Relaxed surfaces of NaSr3Mn4O12 (P-3m1)

Miller indices refer to the conventional cell with roughly a = 5.4 Å, c = 9.0 Å. A slab's termination, or an adsorbate's site, needn't be the most stable one. Unless it was free, the lattice is the bulk crystal's, which may come from another functional.

A (01-11) slab (12 Mn, 3 Na, 36 O and 9 Sr atoms, net moment 0.4 μB), relaxed in r2SCAN with the first 24 atoms held:
60
Lattice="5.4088 0 0 -2.7044 10.183 0 0 0 27.8775" pbc="T T F"
O 0 2.155 11.859
Na 2.704 2.155 11.859
O -1.352 7.246 11.859
O 1.352 7.246 11.859
Sr 0 4.833 12.23
O 2.704 4.956 12.334
Mn 2.704 6.699 13.022
O 1.224 0.533 13.662
O 4.185 0.533 13.662
Mn 0 1.99 13.703
O 1.352 3.232 13.939
O 4.057 3.232 13.939
Sr 0 8.324 13.939
O 2.704 8.324 13.939
Mn 2.704 4.474 14.174
O -1.481 5.931 14.215
O 1.481 5.931 14.215
Mn 2.704 9.948 14.856
O 0 1.508 15.544
Sr 2.704 1.631 15.648
Na 0 4.309 16.018
O 2.704 4.309 16.018
O -1.352 9.401 16.018
O 1.352 9.401 16.018
O 2.602 0.146 7.757
O 1.75 5.01 7.925
O 0.1 2.949 8.153
Na 2.774 9.88 8.183
Sr 2.814 2.675 8.271
Mn 0.433 4.59 8.878
Mn 0.003 10.028 9.422
O -1.255 8.602 9.527
O 1.23 8.597 9.508
O -0.046 6.082 9.624
O 4.167 1.063 9.671
O 1.469 1.123 9.883
Sr 2.801 6.283 9.893
O 4.264 3.809 9.997
Mn 0.006 2.35 10.051
O 1.354 3.784 10.143
Mn 0.006 7.872 10.718
O 0.034 9.509 11.436
Sr 2.72 9.693 11.558
Sr 2.714 6.937 16.346
O 0.016 7.067 16.4
Mn 0.012 8.86 17.171
O 4.027 2.693 17.709
O 1.568 2.589 17.879
Mn 2.698 4.107 17.868
Mn 0.007 6.597 18.124
O 2.699 0.273 18.181
O -1.29 5.32 18.185
O 1.326 5.31 18.183
Sr -2.654 10.097 18.154
O -1.211 7.999 18.295
O 1.235 8.01 18.293
Mn 3.089 1.837 18.946
Sr 0.08 3.628 19.557
O 2.802 3.481 19.718
O 4.431 1.389 19.911

A (10-10) slab (12 Mn, 3 Na, 36 O and 9 Sr atoms, net moment 0.9 μB), relaxed in r2SCAN with the first 20 atoms held:
60
Lattice="5.4088 0 0 0 9.0417 0 0 0 28.5976" pbc="T T F"
O 1.224 6.773 12.384
O 4.185 6.773 12.384
Sr 0 2.208 13.091
Mn 0 5.542 13.091
Mn 0 8.047 13.091
O 2.704 2.269 13.239
O 1.352 0 13.871
O 4.057 0 13.871
O 1.352 4.521 13.871
O 4.057 4.521 13.871
O 0 6.773 14.503
Mn 2.704 0.995 14.652
Mn 2.704 3.5 14.652
Sr 2.704 6.834 14.652
O 1.481 2.269 15.358
O 3.928 2.269 15.358
Na 0 0 16.213
O 2.704 0 16.213
Sr 0 4.521 16.213
O 2.704 4.521 16.213
O 1.527 6.805 7.878
O 3.882 6.805 7.878
O 0 2.228 8.548
Mn 2.704 5.574 8.546
Sr 2.704 2.223 8.651
Mn 2.704 7.978 8.669
O 1.408 4.448 9.103
O 4.001 4.448 9.103
O 1.399 0.042 9.191
O 4.01 0.042 9.191
Mn 0 3.515 9.896
Mn 0 1.008 9.967
O 2.704 6.704 9.982
Sr 0 6.818 9.993
O 1.228 2.291 10.681
O 4.181 2.291 10.681
O 0 4.567 11.46
O 0 9.04 11.518
Sr 2.704 4.441 11.614
Na 2.704 0.256 11.691
O 1.476 6.784 17.09
O 3.933 6.784 17.09
Sr 2.704 2.223 17.7
Mn 2.704 5.533 17.773
Mn 2.704 8.042 17.763
O 0 2.262 17.985
O 1.355 4.506 18.532
O 4.054 4.506 18.532
O 1.338 0.029 18.559
O 4.07 0.029 18.559
Sr 0 6.788 19.204
O 2.704 6.767 19.265
Mn 0 0.949 19.359
Mn 0 3.525 19.429
O 1.265 2.308 20.07
O 4.144 2.308 20.07
Na 2.704 0.482 20.554
Sr 2.704 4.283 20.669
O 0 0.121 20.834
O 0 4.686 20.795

A (11-20) slab (16 Mn, 4 Na, 48 O and 12 Sr atoms), relaxed in r2SCAN with the first 32 atoms held:
80
Lattice="9.0417 0 0 0 9.3684 0 0 0 26.2177" pbc="T T F"
O 0 0 11.757
O 4.521 0 11.757
Sr 2.208 1.561 11.757
Mn 5.542 1.561 11.757
Mn 8.047 1.561 11.757
O 6.773 2.974 11.757
Na 0 4.684 11.757
Sr 4.521 4.684 11.757
O 2.269 6.394 11.757
Mn 0.995 7.807 11.757
Mn 3.5 7.807 11.757
Sr 6.834 7.807 11.757
O 6.773 0.855 12.98
O 2.269 8.513 12.98
O 0 2.342 13.109
O 4.521 2.342 13.109
O 0 7.026 13.109
O 4.521 7.026 13.109
O 2.269 3.829 13.238
O 6.773 5.539 13.238
Na 0 0 14.461
Sr 4.521 0 14.461
O 2.269 1.71 14.461
Mn 0.995 3.123 14.461
Mn 3.5 3.123 14.461
Sr 6.834 3.123 14.461
O 0 4.684 14.461
O 4.521 4.684 14.461
Sr 2.208 6.246 14.461
Mn 5.542 6.246 14.461
Mn 8.047 6.246 14.461
O 6.773 7.658 14.461
O 8.816 2.202 7.887
O 4.265 7.096 7.882
O 2.1 3.87 8.021
O 6.647 5.482 7.976
Mn 0.792 3.002 8.886
Mn 5.343 6.286 8.855
O 4.503 4.615 9.003
O 8.997 4.734 9.002
O 6.672 7.644 9.047
O 2.222 1.713 9.078
Mn 3.342 3.187 9.2
Sr 6.799 3.276 9.235
Sr 2.179 6.071 9.243
Mn 7.865 6.18 9.223
Sr 4.498 9.254 9.232
Na 8.943 0.09 9.336
O 4.61 2.236 10.183
O 0.034 7.14 10.215
O 6.822 5.5 10.447
O 4.57 6.916 10.43
O 6.811 0.863 10.477
O 0.074 2.496 10.453
O 2.46 3.876 10.524
O 2.321 8.497 10.469
O 2.321 3.813 15.749
O 6.811 5.548 15.741
O 2.46 8.56 15.693
O 6.822 0.816 15.771
O 4.57 2.232 15.788
O 0.074 7.18 15.765
O 0.034 2.456 16.002
O 4.61 6.92 16.034
Na 8.943 4.774 16.881
Sr 2.179 1.386 16.974
Mn 7.865 1.495 16.994
Sr 4.498 4.57 16.985
Mn 3.342 7.871 17.018
Sr 6.799 7.961 16.983
O 2.222 6.397 17.14
O 8.997 0.049 17.216
O 6.672 2.96 17.171
O 4.503 9.299 17.214
Mn 0.792 7.687 17.332
Mn 5.343 1.602 17.362
O 6.647 0.798 18.242
O 2.1 8.555 18.197
O 4.265 2.412 18.336
O 8.816 6.887 18.331

A (10-12) slab (16 Mn, 4 Na, 48 O and 12 Sr atoms, net moment 0.1 μB), relaxed in r2SCAN with the first 30 atoms held:
80
Lattice="5.4088 0 0 0 13.0199 0 0 0 28.4117" pbc="T T F"
Sr 0 10.059 11.999
O 2.704 9.995 12.147
Mn 2.704 8.093 12.211
Na 0 6.279 12.579
O 2.704 6.279 12.579
O 0 12.789 12.579
Sr 2.704 12.789 12.579
Mn 2.704 4.465 12.948
O 2.704 2.563 13.012
Sr 0 2.499 13.159
O 1.481 8.47 13.618
O 3.928 8.47 13.618
Mn 2.704 9.833 14.014
O 1.352 4.594 14.206
O 4.057 4.594 14.206
O 1.352 11.104 14.206
O 4.057 11.104 14.206
Mn 0 12.374 14.398
O 1.224 0.718 14.793
O 4.185 0.718 14.793
Sr 2.704 6.689 15.252
O 0 6.624 15.4
Mn 0 4.723 15.464
O 0 2.909 15.832
Na 2.704 2.909 15.832
Sr 0 9.419 15.832
O 2.704 9.419 15.832
Mn 0 1.094 16.201
O 0 12.213 16.265
Sr 2.704 12.148 16.412
O 0.021 4.811 7.167
Mn 0.014 6.224 7.944
O 1.64 11.298 7.934
O 1.303 7.312 8.164
O 4.111 7.286 8.188
O 0.113 0.231 8.816
Sr 2.762 0.392 8.929
Na 2.753 9.265 8.917
Mn 0.377 11.361 9.025
O 5.353 9.634 9.241
O 2.722 3.142 9.293
Sr 0.024 3.252 9.515
O 0.03 5.843 9.664
Mn 0.008 7.866 9.709
Sr 2.72 5.799 9.996
O 4.256 11.815 10.279
O 1.316 11.812 10.469
Mn 5.402 0.165 10.753
O 1.374 7.961 10.845
O 1.362 1.438 10.902
O 4.072 1.429 10.874
O 4.083 7.91 10.891
Mn 2.709 2.745 11.084
O 1.474 4.095 11.501
O 3.948 4.097 11.51
O 1.237 5.092 16.909
O 4.176 5.094 16.913
Mn 5.407 6.44 17.323
O 1.378 1.227 17.537
O 1.362 7.767 17.528
O 4.059 7.767 17.511
O 4.078 1.186 17.578
Mn 2.685 9.025 17.659
O 4.009 10.423 17.974
O 1.517 10.401 18.149
Sr 0.012 3.357 18.429
Mn 2.716 1.311 18.728
O 2.731 3.311 18.709
Na 0.158 12.364 18.736
Sr 2.721 5.923 18.888
O 0.01 6.065 19.119
O 2.643 12.543 19.19
Mn 3.059 10.83 19.426
Sr 0.039 8.724 19.499
O 2.781 8.94 19.592
O 1.405 1.951 20.243
O 4 1.923 20.264
Mn 2.713 2.996 20.452
O 4.306 10.833 20.512
O 2.719 4.461 21.145

A (20-21) slab (20 Mn, 5 Na, 60 O and 15 Sr atoms, net moment 1.5 μB), relaxed in r2SCAN with the first 41 atoms held:
100
Lattice="5.4088 0 0 2.7044 18.6802 0 0 0 28.0721" pbc="T T F"
Mn 5.409 11.358 11.803
Sr 5.409 0.571 12.235
O 4.185 9.989 12.178
O 6.632 9.989 12.178
O 2.704 0.593 12.394
Na 2.704 7.578 12.437
O 5.409 7.578 12.437
O 4.057 16.918 12.437
O 6.761 16.918 12.437
O 2.704 14.563 12.48
Sr 5.409 14.585 12.639
O 1.224 5.167 12.695
O 4.185 5.167 12.695
Mn 5.409 3.798 13.07
Mn 5.409 17.686 13.442
O 1.352 2.615 13.57
O 4.057 2.615 13.57
Sr 2.704 11.955 13.57
O 5.409 11.955 13.57
Mn 5.409 6.224 13.699
Mn 2.704 1.431 14.07
O 1.481 0.062 14.445
O 3.928 0.062 14.445
Sr 5.409 9.324 14.502
O 5.409 4.636 14.747
O 1.352 6.991 14.704
O 4.057 6.991 14.704
O 2.704 9.346 14.661
Na 2.704 16.331 14.704
O 5.409 16.331 14.704
Sr 2.704 4.658 14.906
O 4.185 13.92 14.963
O 6.632 13.92 14.963
Mn 5.409 12.551 15.338
Mn 2.704 7.758 15.709
O 2.704 2.027 15.838
Sr 5.409 2.027 15.838
O 4.057 11.367 15.838
O 6.761 11.367 15.838
Mn 5.409 14.977 15.966
Mn 2.704 10.183 16.337
O 5.365 1.216 7.876
Sr 2.828 1.692 7.94
O 2.636 8.833 7.982
Na 5.481 8.189 8.103
O 1.614 6.232 8.17
O 4.576 18.028 8.34
O 4.076 3.787 8.548
O 3.945 6.4 8.467
O 1.48 3.603 8.724
Mn 2.697 4.936 8.738
Mn 0.527 0.002 9
Mn 2.738 7.571 9.029
Mn 5.346 2.606 9.46
O 1.208 1.277 9.996
O 4.041 1.548 10.005
O 5.442 10.433 10.099
Na 5.512 16.8 10.118
O 7.887 17.597 10.059
O 1.404 7.935 10.165
O 3.997 8.188 10.201
Sr 2.715 10.469 10.176
O 2.688 5.306 10.365
Sr 5.412 5.799 10.48
O 3.907 15.104 10.465
O 6.906 15.064 10.476
Mn 2.709 13.752 10.902
O 5.463 3.363 11.113
Mn 5.397 8.93 11.209
O 4.008 12.492 11.255
O 6.829 12.489 11.273
Sr 2.692 3.084 11.433
Mn 2.701 16.154 11.428
O 1.444 8.816 16.691
O 3.954 8.794 16.701
Sr 5.418 18.078 16.696
Na 5.545 6.718 16.807
O 2.744 18.215 16.839
Sr 2.705 13.381 16.98
O 5.41 13.36 17.046
O 4.014 15.734 16.997
O 6.813 15.746 16.986
O 1.351 3.822 17.106
O 3.967 4.048 17.105
O 2.52 6.344 17.117
Mn 2.653 2.707 17.537
Sr 5.404 10.524 17.831
Mn 2.715 16.725 17.782
O 2.708 10.917 18.009
O 4.137 1.618 18.163
Mn 3.234 5.224 18.169
O 1.495 1.473 18.263
Mn 5.423 0.371 18.732
O 4.557 5.869 18.88
O 3.907 17.601 18.943
O 6.882 17.668 18.886
Sr 5.523 3.432 19.214
O 2.7 3.909 19.235
Sr 2.739 0.428 20.125
O 5.415 1.031 20.391

A (11-21) slab (16 Mn, 4 Na, 48 O and 12 Sr atoms, net moment 1.1 μB), relaxed in r2SCAN with the first 34 atoms held:
80
Lattice="9.3684 0 0 4.6842 9.4375 0 0 0 26.808" pbc="T T F"
O 8.513 5.363 11.335
Sr 3.123 0.565 11.446
O 7.658 0.624 11.463
O 3.829 5.289 11.582
Mn 6.246 1.803 11.816
O 4.684 2.781 12.108
Sr 9.368 2.781 12.108
O 7.026 7.5 12.108
O 11.71 7.5 12.108
Mn 3.123 3.759 12.401
O 5.539 0.273 12.635
O 11.078 4.939 12.754
Sr 6.246 4.997 12.771
O 0.855 0.2 12.882
Mn 3.123 6.16 13.119
O 2.342 2.394 13.404
O 7.026 2.394 13.404
O 4.684 7.113 13.404
Na 9.368 7.113 13.404
Mn 6.246 8.066 13.689
O 3.829 4.588 13.926
Sr 12.491 9.228 14.037
O 7.658 9.286 14.054
O 8.513 4.514 14.173
Mn 1.561 1.028 14.407
Sr 4.684 2.006 14.699
O 9.368 2.006 14.699
O 7.026 6.725 14.699
O 11.71 6.725 14.699
Mn 7.807 2.984 14.992
O 5.539 8.936 15.226
O 6.394 4.164 15.345
Sr 10.93 4.222 15.362
O 10.223 8.862 15.473
O 0.866 1.615 7.816
O 2.485 4.16 8.448
Na 9.49 8.398 8.586
Mn 1.782 0.315 8.713
O 3.055 1.493 8.916
O 8.67 6.04 9.021
Sr 7.97 1.145 9.13
Mn 1.631 2.834 9.062
O 7.229 8.232 9.203
O 9.329 3.419 9.476
O 11.675 8.264 9.489
Sr 4.643 3.661 9.736
Mn 7.939 4.581 9.856
O 6.432 5.628 10.032
O 0.805 0.528 10.108
O 5.544 0.998 10.231
Sr 10.923 5.849 10.27
Mn 7.792 6.962 10.449
O 7.016 3.129 10.595
O 2.236 3.086 10.808
O 9.329 7.889 10.841
Na 4.612 8.001 11.122
Mn 10.934 8.824 11.064
Na 4.824 6.1 15.665
Mn 7.835 5.4 15.757
O 6.892 1.566 15.926
O 2.34 1.855 16.046
O 9.404 6.332 15.959
Mn 10.917 7.355 16.26
Sr 7.862 8.268 16.539
O 8.525 3.736 16.566
O 3.964 4.021 16.743
O 12.337 8.571 16.725
Sr 9.256 1.005 17.121
Mn 6.313 0.286 17.206
O 6.973 5.952 17.177
O 11.608 5.889 17.437
O 4.629 1.46 17.473
Mn 2.999 1.844 17.651
Sr 6.304 3.63 17.821
O 10.144 8.307 17.762
Mn 3.229 4.71 18.1
O 2.173 0.55 18.248
O 7.123 1.147 18.405
O 2.379 3.223 18.56
O 4.415 5.104 19.106
